Relaxed structures: amorphous Ba2Ta2O7 on 4H-SiC

The learned potential PET-MAD made the insulator by melting and quenching. DFT then relaxed each cell, the stacks only partly.

A periodic stack with two interfaces, and hydrogen caps where the channel is cut (Ba16C120H24O68Si120Ta16), relaxed in r2SCAN:
364
Lattice="9.2284 5.328 0 -9.2284 5.328 0 0 0 47.1812" pbc="T T T"
Si -4.484 2.683 0.001
Si 1.502 2.731 0.079
Si -9.069 5.399 0.061
Si -3.129 5.392 0.131
Si -1.501 2.523 0.209
Si -6.123 5.235 0.163
C 4.587 4.422 0.469
C 3.102 7.146 0.482
C -1.464 9.779 0.51
C 1.519 4.5 0.568
C -6.202 7.072 0.629
C -0.05 7.053 0.567
C -3.119 7.154 0.623
C -4.582 4.42 0.721
C -1.601 4.383 0.652
C 6.161 7.018 0.674
C 1.563 9.721 0.713
C 0.055 1.79 0.765
Si 4.609 4.436 2.435
Si 3.083 7.111 2.45
Si 3.066 1.774 2.525
Si -1.55 4.432 2.539
Si 1.537 4.46 2.486
Si -3.085 7.123 2.508
Si -0.009 7.092 2.475
Si 6.146 7.079 2.534
Si -1.522 9.768 2.457
Si 0.012 1.776 2.592
Si -4.61 4.431 2.569
Si 1.539 9.754 2.553
C -1.538 0.888 3.142
C 1.538 0.888 3.142
C -6.152 3.552 3.142
C -3.076 3.552 3.142
C 0 3.552 3.142
C 3.076 3.552 3.142
C 6.152 3.552 3.142
C -4.614 6.216 3.142
C -1.538 6.216 3.142
C 1.538 6.216 3.142
C 4.614 6.216 3.142
C 0 8.88 3.142
Si -1.538 0.888 5.036
Si 1.538 0.888 5.036
Si -6.152 3.552 5.036
Si -3.076 3.552 5.036
Si 0 3.552 5.036
Si 3.076 3.552 5.036
Si 6.152 3.552 5.036
Si -4.614 6.216 5.036
Si -1.538 6.216 5.036
Si 1.538 6.216 5.036
Si 4.614 6.216 5.036
Si 0 8.88 5.036
C -3.076 1.776 5.666
C 0 1.776 5.666
C 3.076 1.776 5.666
C -7.69 4.44 5.666
C -4.614 4.44 5.666
C -1.538 4.44 5.666
C 1.538 4.44 5.666
C 4.614 4.44 5.666
C 7.69 4.44 5.666
C -3.076 7.104 5.666
C 0 7.104 5.666
C 3.076 7.104 5.666
Si -3.076 1.776 7.554
Si 0 1.776 7.554
Si 3.076 1.776 7.554
Si -7.69 4.44 7.554
Si -4.614 4.44 7.554
Si -1.538 4.44 7.554
Si 1.538 4.44 7.554
Si 4.614 4.44 7.554
Si 7.69 4.44 7.554
Si -3.076 7.104 7.554
Si 0 7.104 7.554
Si 3.076 7.104 7.554
C 0 0 8.178
C -4.614 2.664 8.178
C -1.538 2.664 8.178
C 1.538 2.664 8.178
C 4.614 2.664 8.178
C -6.152 5.328 8.178
C -3.076 5.328 8.178
C 0 5.328 8.178
C 3.076 5.328 8.178
C 6.152 5.328 8.178
C -1.538 7.992 8.178
C 1.538 7.992 8.178
Si 0 0 10.071
Si -4.614 2.664 10.071
Si -1.538 2.664 10.071
Si 1.538 2.664 10.071
Si 4.614 2.664 10.071
Si -6.152 5.328 10.071
Si -3.076 5.328 10.071
Si 0 5.328 10.071
Si 3.076 5.328 10.071
Si 6.152 5.328 10.071
Si -1.538 7.992 10.071
Si 1.538 7.992 10.071
C -3.076 1.776 10.702
C 0 1.776 10.702
C 3.076 1.776 10.702
C -7.69 4.44 10.702
C -4.614 4.44 10.702
C -1.538 4.44 10.702
C 1.538 4.44 10.702
C 4.614 4.44 10.702
C 7.69 4.44 10.702
C -3.076 7.104 10.702
C 0 7.104 10.702
C 3.076 7.104 10.702
H -3.076 1.776 11.772
H 0 1.776 11.772
H 3.076 1.776 11.772
H -7.69 4.44 11.772
H -4.614 4.44 11.772
H -1.538 4.44 11.772
H 1.538 4.44 11.772
H 4.614 4.44 11.772
H 7.69 4.44 11.772
H -3.076 7.104 11.772
H 0 7.104 11.772
H 3.076 7.104 11.772
H -3.076 1.776 15.632
H 0 1.776 15.632
H 3.076 1.776 15.632
H -7.69 4.44 15.632
H -4.614 4.44 15.632
H -1.538 4.44 15.632
H 1.538 4.44 15.632
H 4.614 4.44 15.632
H 7.69 4.44 15.632
H -3.076 7.104 15.632
H 0 7.104 15.632
H 3.076 7.104 15.632
C -3.076 1.776 16.702
C 0 1.776 16.702
C 3.076 1.776 16.702
C -7.69 4.44 16.702
C -4.614 4.44 16.702
C -1.538 4.44 16.702
C 1.538 4.44 16.702
C 4.614 4.44 16.702
C 7.69 4.44 16.702
C -3.076 7.104 16.702
C 0 7.104 16.702
C 3.076 7.104 16.702
Si 0 0 17.333
Si -4.614 2.664 17.333
Si -1.538 2.664 17.333
Si 1.538 2.664 17.333
Si 4.614 2.664 17.333
Si -6.152 5.328 17.333
Si -3.076 5.328 17.333
Si 0 5.328 17.333
Si 3.076 5.328 17.333
Si 6.152 5.328 17.333
Si -1.538 7.992 17.333
Si 1.538 7.992 17.333
C 0 0 19.227
C -4.614 2.664 19.227
C -1.538 2.664 19.227
C 1.538 2.664 19.227
C 4.614 2.664 19.227
C -6.152 5.328 19.227
C -3.076 5.328 19.227
C 0 5.328 19.227
C 3.076 5.328 19.227
C 6.152 5.328 19.227
C -1.538 7.992 19.227
C 1.538 7.992 19.227
Si -3.076 1.776 19.85
Si 0 1.776 19.85
Si 3.076 1.776 19.85
Si -7.69 4.44 19.85
Si -4.614 4.44 19.85
Si -1.538 4.44 19.85
Si 1.538 4.44 19.85
Si 4.614 4.44 19.85
Si 7.69 4.44 19.85
Si -3.076 7.104 19.85
Si 0 7.104 19.85
Si 3.076 7.104 19.85
C -3.076 1.776 21.738
C 0 1.776 21.738
C 3.076 1.776 21.738
C -7.69 4.44 21.738
C -4.614 4.44 21.738
C -1.538 4.44 21.738
C 1.538 4.44 21.738
C 4.614 4.44 21.738
C 7.69 4.44 21.738
C -3.076 7.104 21.738
C 0 7.104 21.738
C 3.076 7.104 21.738
Si -1.538 0.888 22.369
Si 1.538 0.888 22.369
Si -6.152 3.552 22.369
Si -3.076 3.552 22.369
Si 0 3.552 22.369
Si 3.076 3.552 22.369
Si 6.152 3.552 22.369
Si -4.614 6.216 22.369
Si -1.538 6.216 22.369
Si 1.538 6.216 22.369
Si 4.614 6.216 22.369
Si 0 8.88 22.369
C -1.538 0.888 24.262
C 1.538 0.888 24.262
C -6.152 3.552 24.262
C -3.076 3.552 24.262
C 0 3.552 24.262
C 3.076 3.552 24.262
C 6.152 3.552 24.262
C -4.614 6.216 24.262
C -1.538 6.216 24.262
C 1.538 6.216 24.262
C 4.614 6.216 24.262
C 0 8.88 24.262
Si -0.002 7.091 24.847
Si -0.004 1.782 24.889
Si 3.083 1.781 24.887
Si -4.603 4.449 24.883
Si -1.539 4.431 24.89
Si 1.544 4.434 24.916
Si 4.607 4.44 24.932
Si 7.682 4.444 24.912
Si -7.69 4.451 24.856
Si -3.074 7.115 24.933
Si 3.089 7.098 24.852
Si 6.154 7.101 24.927
C 0.024 7.069 26.748
C 0.011 1.79 26.755
C 3.085 1.782 26.756
C -1.541 4.428 26.761
C 1.548 4.441 26.813
C 7.697 4.449 26.783
C -7.682 4.464 26.81
C -4.592 4.472 26.75
C 4.589 4.457 26.82
C 3.107 7.124 26.757
C 6.148 7.1 26.838
C -3.048 7.134 26.862
Si 1.553 7.992 27.003
Si -0.029 0.031 27.4
Si -4.602 2.717 27.397
Si -1.525 2.651 27.418
Si 1.553 2.659 27.394
Si 4.599 2.691 27.44
Si -3.046 5.336 27.413
Si -0.008 5.279 27.4
Si -6.106 5.36 27.386
Si 6.142 5.295 27.514
Si 3.06 5.365 27.529
Si -1.455 8.025 27.472
O 0.023 0.169 29.007
O 1.613 2.555 29.041
O -4.739 2.92 29.015
O -0.169 5.233 29.028
O -6.008 5.419 29.03
O -1.084 7.991 29.022
O -1.402 2.655 29.066
O 4.415 2.652 29.08
O -3.01 5.193 29.06
O 6.127 5.171 29.099
O 2.941 5.65 29.094
Ta -4.757 4.413 30.344
Ta -0.195 1.501 30.418
Ta 3.027 2.041 30.38
Ta -1.446 4.546 30.402
Ba 1.202 7.081 30.524
Ba -2.611 8.481 30.868
Ba 4.926 6.363 31.028
O 1.539 1.086 31.198
O -0.272 3.331 31.229
O -3.128 3.853 31.207
O -4.873 6.19 31.201
O -5.925 3.567 31.426
O 7.861 5.969 31.4
O -1.228 6.01 31.46
O 3.103 3.333 31.671
O 2.513 5.908 32.288
O 5.746 4.708 32.783
Ta 2.432 4.405 33.353
Ba -6.082 5.618 33.706
O 1.855 2.48 34.001
O -1.548 8.35 34.005
O -4.156 7.311 34.237
Ta 5.935 3.63 34.279
O 0.877 4.766 34.343
Ba -1.851 5.712 34.288
O -1.386 3.195 34.436
O 3.804 4.604 34.553
Ta 0.271 2.802 35.084
O -0.087 1.054 35.499
O -4.015 4.481 35.606
Ba 6.198 6.993 35.699
O -6.863 4.013 35.782
O 6.204 4.361 36.008
Ba -0.225 9.191 36.143
O -0.629 6.415 36.608
Ta -5.349 4.113 36.819
O 0.469 3.524 36.927
Ba 3.537 3.615 36.869
O 4.31 7.689 37.239
O -5.821 6.254 37.272
O 2.094 5.616 37.744
Ta 0.29 5.471 37.858
O -1.776 1.797 38.111
O 0.762 0.591 38.327
Ta -0.177 2.348 38.79
O -5.618 4.335 38.846
Ta -6.679 6.007 38.927
O -0.594 4.276 39.127
O 4.495 4.39 39.183
O 2.152 2.633 39.263
O 0.243 6.939 39.3
Ba 3.288 6.998 39.614
Ba 6.879 5.235 40.063
O -0.581 1.963 40.526
Ta 3.716 3.439 40.538
O -5.381 6.698 40.513
O -7.382 4.994 40.648
Ba -2.751 3.709 40.803
Ta -0.102 7.292 41.147
O 5.361 6.792 41.324
O 2.697 4.644 41.459
O -1.009 8.827 41.606
O 5.201 3.43 41.697
O -1.115 5.963 41.884
Ta -6.291 5.687 41.962
O 1.456 7.203 42.13
O -4.862 4.657 42.422
O 2.965 2.04 43.108
O -2.001 3.828 43.294
Ba 0.944 4.679 43.39
Ba 4.769 5.307 43.393
O -7.432 5.257 43.481
Ba -3.145 6.963 43.478
Ba 3.079 8.202 44.037
Ba -0.652 9.727 44.129
Ta -6.815 6.63 44.853
Ta -2.219 3.849 45.054
O 2.946 5.505 45.336
O 6.271 5.291 45.415
O -0.51 4.963 45.521
O -5.039 7.645 45.462
O -1.734 7.897 45.453
O 1.214 8.193 45.536
O 1.513 2.821 45.575
O -3.997 2.91 45.576
O -3.161 5.413 45.649
O 0.696 0.436 45.712
O -1.348 2.347 45.745
O -5.963 5.145 45.686
Si 6.185 5.283 47.026
Si 3.055 5.378 46.961
Si 4.528 2.614 47.079
Si -0.103 5.271 47.128
Si -1.568 7.971 47.057
Si 1.46 8 47.115

A periodic stack with two interfaces, and hydrogen caps where the channel is cut (Ba16C120H24O68Si120Ta16), relaxed in r2SCAN:
364
Lattice="9.2284 5.328 0 -9.2284 5.328 0 0 0 47.9499" pbc="T T T"
Si -0.012 5.375 -0.003
Si -1.55 7.989 0.042
Si -1.496 2.678 0.06
Si 6.139 5.318 0.054
Si 1.577 8.01 0.07
C -3.042 1.773 0.647
C 0.026 1.775 0.601
C -7.67 4.449 0.625
C -4.619 4.414 0.617
C 1.515 4.447 0.606
C 4.6 4.429 0.604
C 7.672 4.431 0.637
C -1.543 4.457 0.601
C -6.142 7.105 0.626
C -3.079 7.088 0.614
C 3.1 7.081 0.589
C 0.014 7.138 0.652
Si -3.069 1.776 2.528
Si 0.008 1.775 2.501
Si 3.078 1.776 2.505
Si -7.685 4.444 2.511
Si -4.617 4.434 2.506
Si -1.539 4.444 2.509
Si 1.534 4.44 2.498
Si 4.609 4.433 2.504
Si 7.686 4.437 2.519
Si -3.08 7.1 2.508
Si 0.003 7.111 2.53
Si 3.082 7.097 2.504
C -1.538 0.888 3.142
C 1.538 0.888 3.142
C -6.152 3.552 3.142
C -3.076 3.552 3.142
C 0 3.552 3.142
C 3.076 3.552 3.142
C 6.152 3.552 3.142
C -4.614 6.216 3.142
C -1.538 6.216 3.142
C 1.538 6.216 3.142
C 4.614 6.216 3.142
C 0 8.88 3.142
Si -1.538 0.888 5.036
Si 1.538 0.888 5.036
Si -6.152 3.552 5.036
Si -3.076 3.552 5.036
Si 0 3.552 5.036
Si 3.076 3.552 5.036
Si 6.152 3.552 5.036
Si -4.614 6.216 5.036
Si -1.538 6.216 5.036
Si 1.538 6.216 5.036
Si 4.614 6.216 5.036
Si 0 8.88 5.036
C -3.076 1.776 5.666
C 0 1.776 5.666
C 3.076 1.776 5.666
C -7.69 4.44 5.666
C -4.614 4.44 5.666
C -1.538 4.44 5.666
C 1.538 4.44 5.666
C 4.614 4.44 5.666
C 7.69 4.44 5.666
C -3.076 7.104 5.666
C 0 7.104 5.666
C 3.076 7.104 5.666
Si -3.076 1.776 7.554
Si 0 1.776 7.554
Si 3.076 1.776 7.554
Si -7.69 4.44 7.554
Si -4.614 4.44 7.554
Si -1.538 4.44 7.554
Si 1.538 4.44 7.554
Si 4.614 4.44 7.554
Si 7.69 4.44 7.554
Si -3.076 7.104 7.554
Si 0 7.104 7.554
Si 3.076 7.104 7.554
C 0 0 8.178
C -4.614 2.664 8.178
C -1.538 2.664 8.178
C 1.538 2.664 8.178
C 4.614 2.664 8.178
C -6.152 5.328 8.178
C -3.076 5.328 8.178
C 0 5.328 8.178
C 3.076 5.328 8.178
C 6.152 5.328 8.178
C -1.538 7.992 8.178
C 1.538 7.992 8.178
Si 0 0 10.071
Si -4.614 2.664 10.071
Si -1.538 2.664 10.071
Si 1.538 2.664 10.071
Si 4.614 2.664 10.071
Si -6.152 5.328 10.071
Si -3.076 5.328 10.071
Si 0 5.328 10.071
Si 3.076 5.328 10.071
Si 6.152 5.328 10.071
Si -1.538 7.992 10.071
Si 1.538 7.992 10.071
C -3.076 1.776 10.702
C 0 1.776 10.702
C 3.076 1.776 10.702
C -7.69 4.44 10.702
C -4.614 4.44 10.702
C -1.538 4.44 10.702
C 1.538 4.44 10.702
C 4.614 4.44 10.702
C 7.69 4.44 10.702
C -3.076 7.104 10.702
C 0 7.104 10.702
C 3.076 7.104 10.702
H -3.076 1.776 11.772
H 0 1.776 11.772
H 3.076 1.776 11.772
H -7.69 4.44 11.772
H -4.614 4.44 11.772
H -1.538 4.44 11.772
H 1.538 4.44 11.772
H 4.614 4.44 11.772
H 7.69 4.44 11.772
H -3.076 7.104 11.772
H 0 7.104 11.772
H 3.076 7.104 11.772
H -3.076 1.776 15.632
H 0 1.776 15.632
H 3.076 1.776 15.632
H -7.69 4.44 15.632
H -4.614 4.44 15.632
H -1.538 4.44 15.632
H 1.538 4.44 15.632
H 4.614 4.44 15.632
H 7.69 4.44 15.632
H -3.076 7.104 15.632
H 0 7.104 15.632
H 3.076 7.104 15.632
C -3.076 1.776 16.702
C 0 1.776 16.702
C 3.076 1.776 16.702
C -7.69 4.44 16.702
C -4.614 4.44 16.702
C -1.538 4.44 16.702
C 1.538 4.44 16.702
C 4.614 4.44 16.702
C 7.69 4.44 16.702
C -3.076 7.104 16.702
C 0 7.104 16.702
C 3.076 7.104 16.702
Si 0 0 17.333
Si -4.614 2.664 17.333
Si -1.538 2.664 17.333
Si 1.538 2.664 17.333
Si 4.614 2.664 17.333
Si -6.152 5.328 17.333
Si -3.076 5.328 17.333
Si 0 5.328 17.333
Si 3.076 5.328 17.333
Si 6.152 5.328 17.333
Si -1.538 7.992 17.333
Si 1.538 7.992 17.333
C 0 0 19.227
C -4.614 2.664 19.227
C -1.538 2.664 19.227
C 1.538 2.664 19.227
C 4.614 2.664 19.227
C -6.152 5.328 19.227
C -3.076 5.328 19.227
C 0 5.328 19.227
C 3.076 5.328 19.227
C 6.152 5.328 19.227
C -1.538 7.992 19.227
C 1.538 7.992 19.227
Si -3.076 1.776 19.85
Si 0 1.776 19.85
Si 3.076 1.776 19.85
Si -7.69 4.44 19.85
Si -4.614 4.44 19.85
Si -1.538 4.44 19.85
Si 1.538 4.44 19.85
Si 4.614 4.44 19.85
Si 7.69 4.44 19.85
Si -3.076 7.104 19.85
Si 0 7.104 19.85
Si 3.076 7.104 19.85
C -3.076 1.776 21.738
C 0 1.776 21.738
C 3.076 1.776 21.738
C -7.69 4.44 21.738
C -4.614 4.44 21.738
C -1.538 4.44 21.738
C 1.538 4.44 21.738
C 4.614 4.44 21.738
C 7.69 4.44 21.738
C -3.076 7.104 21.738
C 0 7.104 21.738
C 3.076 7.104 21.738
Si -1.538 0.888 22.369
Si 1.538 0.888 22.369
Si -6.152 3.552 22.369
Si -3.076 3.552 22.369
Si 0 3.552 22.369
Si 3.076 3.552 22.369
Si 6.152 3.552 22.369
Si -4.614 6.216 22.369
Si -1.538 6.216 22.369
Si 1.538 6.216 22.369
Si 4.614 6.216 22.369
Si 0 8.88 22.369
C -1.538 0.888 24.262
C 1.538 0.888 24.262
C -6.152 3.552 24.262
C -3.076 3.552 24.262
C 0 3.552 24.262
C 3.076 3.552 24.262
C 6.152 3.552 24.262
C -4.614 6.216 24.262
C -1.538 6.216 24.262
C 1.538 6.216 24.262
C 4.614 6.216 24.262
C 0 8.88 24.262
Si -4.618 4.452 24.843
Si 6.162 7.095 24.837
Si 0.003 1.78 24.895
Si 3.07 1.775 24.888
Si -1.527 4.447 24.918
Si 4.613 4.428 24.919
Si -3.071 7.101 24.89
Si -0.007 7.102 24.926
Si 3.062 7.095 24.865
Si -1.536 9.765 24.896
Si 1.526 9.772 24.9
Si 1.541 4.441 24.956
C -3.086 7.085 26.748
C 6.156 7.092 26.748
C -0.008 1.781 26.767
C -1.539 4.439 26.819
C 4.617 4.42 26.828
C -4.628 4.451 26.782
C 7.69 4.453 26.768
C -6.161 7.093 26.752
C -0.019 7.101 26.799
C 3.053 7.099 26.801
C 1.519 9.774 26.788
C 1.547 4.449 26.888
Si 4.609 7.982 26.967
Si 1.539 2.645 27.433
Si -1.529 2.665 27.399
Si -6.193 5.338 27.395
Si -3.063 5.339 27.397
Si 6.159 5.305 27.395
Si 9.212 5.336 27.399
Si -4.617 7.944 27.392
Si -1.57 7.996 27.44
Si 1.478 8.002 27.457
Si 3.105 5.326 27.552
Si -0.009 5.354 27.561
O 1.56 2.384 29.037
O -1.626 2.502 29.015
O -3.247 5.299 29.037
O 6.243 5.473 29.031
O -4.653 7.755 29.016
O -1.737 8.087 29.005
O -0.002 0.087 29.076
O -6.165 5.331 29.06
O 3.309 5.506 29.14
O 1.534 8.029 29.051
O -0.12 5.38 29.157
Ta -7.718 6.193 30.333
Ba 3.641 7.994 30.262
Ta -4.408 6.224 30.359
Ta 7.503 6.234 30.35
Ba 4.681 4.178 30.866
Ba -1.472 4.307 30.921
Ba -0.359 7.954 30.904
O -0.033 1.614 31.222
O -6.13 6.927 31.222
O -2.906 1.846 31.427
O -7.596 4.614 31.357
O -4.446 4.659 31.403
O 7.381 4.728 31.428
O -3.291 7.162 31.442
O -1.152 5.884 33.03
Ba -6.042 5.23 33.339
O 4.499 4.396 33.849
Ba 6.864 5.695 33.803
O -1.557 8.645 34.064
Ta -2.129 6.931 34.188
O -4.099 6.97 34.441
O 3.29 8.283 34.739
O 2.548 2.024 35.186
Ta 4.188 3.234 35.195
O -7.844 4.808 35.623
O -1.517 6.364 35.825
O 6.549 6.69 36.327
Ta 2.534 8.589 36.336
Ba 0.551 5.011 36.377
O 3.18 4.332 36.466
O 5.467 3.328 36.648
Ta -7.239 6.286 36.688
O 1.236 7.396 36.808
O -6.275 4.881 37.516
O 4.061 7.965 37.508
O 0.613 1.608 37.799
Ta 5.658 7.054 37.837
O 3.105 2.085 37.892
Ba -1.391 7.879 38.026
Ta 4.259 3.725 38.213
O -0.922 5.294 38.574
O 5.006 5.497 38.643
O -2.452 2.452 39.172
O -3.829 8.173 39.3
Ta 1.589 2.407 39.406
O 2.602 4.04 39.415
Ta -1.723 4.28 39.88
O 0.203 8.718 39.868
O -3.517 4.773 39.991
Ba -6.26 4.057 40.08
O -0.008 2.97 40.214
O -6.776 6.613 40.499
O -1.237 5.004 41.506
Ba -3.891 6.789 41.597
Ba 7.165 6.298 41.659
Ta 0.007 8.868 41.743
Ba 1.533 5.273 41.824
O -1.908 8.797 41.823
O -8.958 5.339 41.859
O 1.758 7.959 41.917
O 3.63 4.992 43.649
O -5.257 4.974 43.71
O -3.422 2.494 43.776
O 1.224 3.614 43.806
O 0.553 6.306 43.965
O -3.017 6.547 44.018
O -0.069 8.774 43.964
O 3.611 2.226 44.053
O 7.61 6.086 44.137
Ba -1.336 4.539 44.242
Ba 3.265 7.813 44.171
Ba 1.086 0.713 44.391
Ba 6.371 3.736 44.365
Ta 2.753 3.789 44.831
Ta -4.598 6.106 45.02
Ta -2.746 1.682 45.318
Ta 0.096 7.453 45.323
O -1.517 2.726 46.307
O 1.695 2.733 46.282
O 2.99 5.186 46.26
O -3.256 5.3 46.29
O -6.028 5.402 46.293
O 6.071 5.402 46.333
O -0.104 5.628 46.332
O 4.841 7.819 46.306
O -4.612 7.928 46.267
O -1.516 7.933 46.321
O 1.612 7.974 46.323
O -0.049 10.528 46.347
Si 1.567 2.671 47.908
Si -6.138 5.337 47.934
Si -3.107 5.311 47.927
Si 3.052 5.295 47.894
Si -4.613 7.977 47.919
Si 4.652 7.965 47.938
Si -0.004 10.633 47.92
